Relaxed structures: AuZn5

Biaxial strain was applied to AuZn5 in the (0001) plane. Positive strain is tensile. The atoms and the rest of the lattice relaxed, so that the only stress is the imposed one.

AuZn5 (P-62m), relaxed in BEEF-vdW (VASP):
{"group": "P-62m", "cell": {"a": 4.857, "c": 4.636}, "sites": [["Au", "1a", 0, 0, 0], ["Zn", "2c", "1/3", "2/3", 0], ["Zn", "3g", 0, 0.34, 0.5]]}

AuZn5 (P-62m), relaxed in r2SCAN+rVV10 (our DFT code):
{"group": "P-62m", "cell": {"a": 4.762, "c": 4.365}, "sites": [["Au", "1a", 0, 0, 0], ["Zn", "2c", "1/3", "2/3", 0], ["Zn", "3g", 0, 0.342, 0.5]]}

AuZn5 (P-62m), -0.5% biaxial strain in the (0001) plane, relaxed in r2SCAN (our DFT code):
{"group": "P-62m", "cell": {"a": 4.763, "c": 4.405}, "sites": [["Au", "1a", 0, 0, 0], ["Zn", "2c", "1/3", "2/3", 0], ["Zn", "3g", 0, 0.3416, 0.5]]}

AuZn5 (P-62m), -0.5% biaxial strain in the (0001) plane, relaxed in PBEsol (our DFT code):
{"group": "P-62m", "cell": {"a": 4.734, "c": 4.396}, "sites": [["Au", "1a", 0, 0, 0], ["Zn", "2c", "1/3", "2/3", 0], ["Zn", "3g", 0, 0.3412, 0.5]]}

AuZn5 (P-62m), -0.5% biaxial strain in the (0001) plane, relaxed in BEEF-vdW (VASP):
{"group": "P-62m", "cell": {"a": 4.833, "c": 4.662}, "sites": [["Au", "1a", 0, 0, 0], ["Zn", "2c", "1/3", "2/3", 0], ["Zn", "3g", 0, 0.3402, 0.5]]}

AuZn5 (P-62m), -0.5% biaxial strain in the (0001) plane, relaxed in r2SCAN+rVV10 (our DFT code):
{"group": "P-62m", "cell": {"a": 4.738, "c": 4.382}, "sites": [["Au", "1a", 0, 0, 0], ["Zn", "2c", "1/3", "2/3", 0], ["Zn", "3g", 0, 0.3419, 0.5]]}

AuZn5 (P-62m), -0.5% biaxial strain in the (0001) plane, relaxed in HSE06 (our DFT code):
{"group": "P-62m", "cell": {"a": 4.841, "c": 4.429}, "sites": [["Au", "1a", 0, 0, 0], ["Zn", "2c", "1/3", "2/3", 0], ["Zn", "3g", 0, 0.3397, 0.5]]}

AuZn5 (P-62m), -1% biaxial strain in the (0001) plane, relaxed in r2SCAN (our DFT code):
{"group": "P-62m", "cell": {"a": 4.739, "c": 4.427}, "sites": [["Au", "1a", 0, 0, 0], ["Zn", "2c", "1/3", "2/3", 0], ["Zn", "3g", 0, 0.3416, 0.5]]}

AuZn5 (P-62m), -1% biaxial strain in the (0001) plane, relaxed in PBEsol (our DFT code):
{"group": "P-62m", "cell": {"a": 4.71, "c": 4.422}, "sites": [["Au", "1a", 0, 0, 0], ["Zn", "2c", "1/3", "2/3", 0], ["Zn", "3g", 0, 0.3411, 0.5]]}

AuZn5 (P-62m), -1% biaxial strain in the (0001) plane, relaxed in BEEF-vdW (VASP):
{"group": "P-62m", "cell": {"a": 4.808, "c": 4.693}, "sites": [["Au", "1a", 0, 0, 0], ["Zn", "2c", "1/3", "2/3", 0], ["Zn", "3g", 0, 0.34, 0.5]]}

AuZn5 (P-62m), -1% biaxial strain in the (0001) plane, relaxed in r2SCAN+rVV10 (our DFT code):
{"group": "P-62m", "cell": {"a": 4.714, "c": 4.403}, "sites": [["Au", "1a", 0, 0, 0], ["Zn", "2c", "1/3", "2/3", 0], ["Zn", "3g", 0, 0.3419, 0.5]]}

AuZn5 (P-62m), -1% biaxial strain in the (0001) plane, relaxed in HSE06 (our DFT code):
{"group": "P-62m", "cell": {"a": 4.817, "c": 4.451}, "sites": [["Au", "1a", 0, 0, 0], ["Zn", "2c", "1/3", "2/3", 0], ["Zn", "3g", 0, 0.3402, 0.5]]}

AuZn5 (P-62m), -1.5% biaxial strain in the (0001) plane, relaxed in r2SCAN (our DFT code):
{"group": "P-62m", "cell": {"a": 4.715, "c": 4.456}, "sites": [["Au", "1a", 0, 0, 0], ["Zn", "2c", "1/3", "2/3", 0], ["Zn", "3g", 0, 0.3414, 0.5]]}

AuZn5 (P-62m), -1.5% biaxial strain in the (0001) plane, relaxed in PBEsol (our DFT code):
{"group": "P-62m", "cell": {"a": 4.686, "c": 4.465}, "sites": [["Au", "1a", 0, 0, 0], ["Zn", "2c", "1/3", "2/3", 0], ["Zn", "3g", 0, 0.3405, 0.5]]}

AuZn5 (P-62m), -1.5% biaxial strain in the (0001) plane, relaxed in BEEF-vdW (VASP):
{"group": "P-62m", "cell": {"a": 4.784, "c": 4.769}, "sites": [["Au", "1a", 0, 0, 0], ["Zn", "2c", "1/3", "2/3", 0], ["Zn", "3g", 0, 0.3389, 0.5]]}

AuZn5 (P-62m), -1.5% biaxial strain in the (0001) plane, relaxed in r2SCAN+rVV10 (our DFT code):
{"group": "P-62m", "cell": {"a": 4.691, "c": 4.429}, "sites": [["Au", "1a", 0, 0, 0], ["Zn", "2c", "1/3", "2/3", 0], ["Zn", "3g", 0, 0.3418, 0.5]]}

AuZn5 (P-62m), -1.5% biaxial strain in the (0001) plane, relaxed in HSE06 (our DFT code):
{"group": "P-62m", "cell": {"a": 4.793, "c": 4.468}, "sites": [["Au", "1a", 0, 0, 0], ["Zn", "2c", "1/3", "2/3", 0], ["Zn", "3g", 0, 0.3404, 0.5]]}

AuZn5 (P-62m), -1.5% biaxial strain in the (0001) plane, other dimensions held, relaxed in r2SCAN (our DFT code):
{"group": "P-62m", "cell": {"a": 4.715, "c": 4.386}, "sites": [["Au", "1a", 0, 0, 0], ["Zn", "2c", "1/3", "2/3", 0], ["Zn", "3g", 0, 0.3423, 0.5]]}

AuZn5 (P-62m), -1.5% biaxial strain in the (0001) plane, other dimensions held, relaxed in PBEsol (our DFT code):
{"group": "P-62m", "cell": {"a": 4.686, "c": 4.376}, "sites": [["Au", "1a", 0, 0, 0], ["Zn", "2c", "1/3", "2/3", 0], ["Zn", "3g", 0, 0.342, 0.5]]}

AuZn5 (P-62m), -1.5% biaxial strain in the (0001) plane, other dimensions held, relaxed in BEEF-vdW (VASP):
{"group": "P-62m", "cell": {"a": 4.784, "c": 4.636}, "sites": [["Au", "1a", 0, 0, 0], ["Zn", "2c", "1/3", "2/3", 0], ["Zn", "3g", 0, 0.3407, 0.5]]}

AuZn5 (P-62m), -1.5% biaxial strain in the (0001) plane, other dimensions held, relaxed in r2SCAN+rVV10 (our DFT code):
{"group": "P-62m", "cell": {"a": 4.691, "c": 4.365}, "sites": [["Au", "1a", 0, 0, 0], ["Zn", "2c", "1/3", "2/3", 0], ["Zn", "3g", 0, 0.3426, 0.5]]}

AuZn5 (P-62m), -1.5% biaxial strain in the (0001) plane, other dimensions held, relaxed in HSE06 (our DFT code):
{"group": "P-62m", "cell": {"a": 4.793, "c": 4.405}, "sites": [["Au", "1a", 0, 0, 0], ["Zn", "2c", "1/3", "2/3", 0], ["Zn", "3g", 0, 0.3408, 0.5]]}
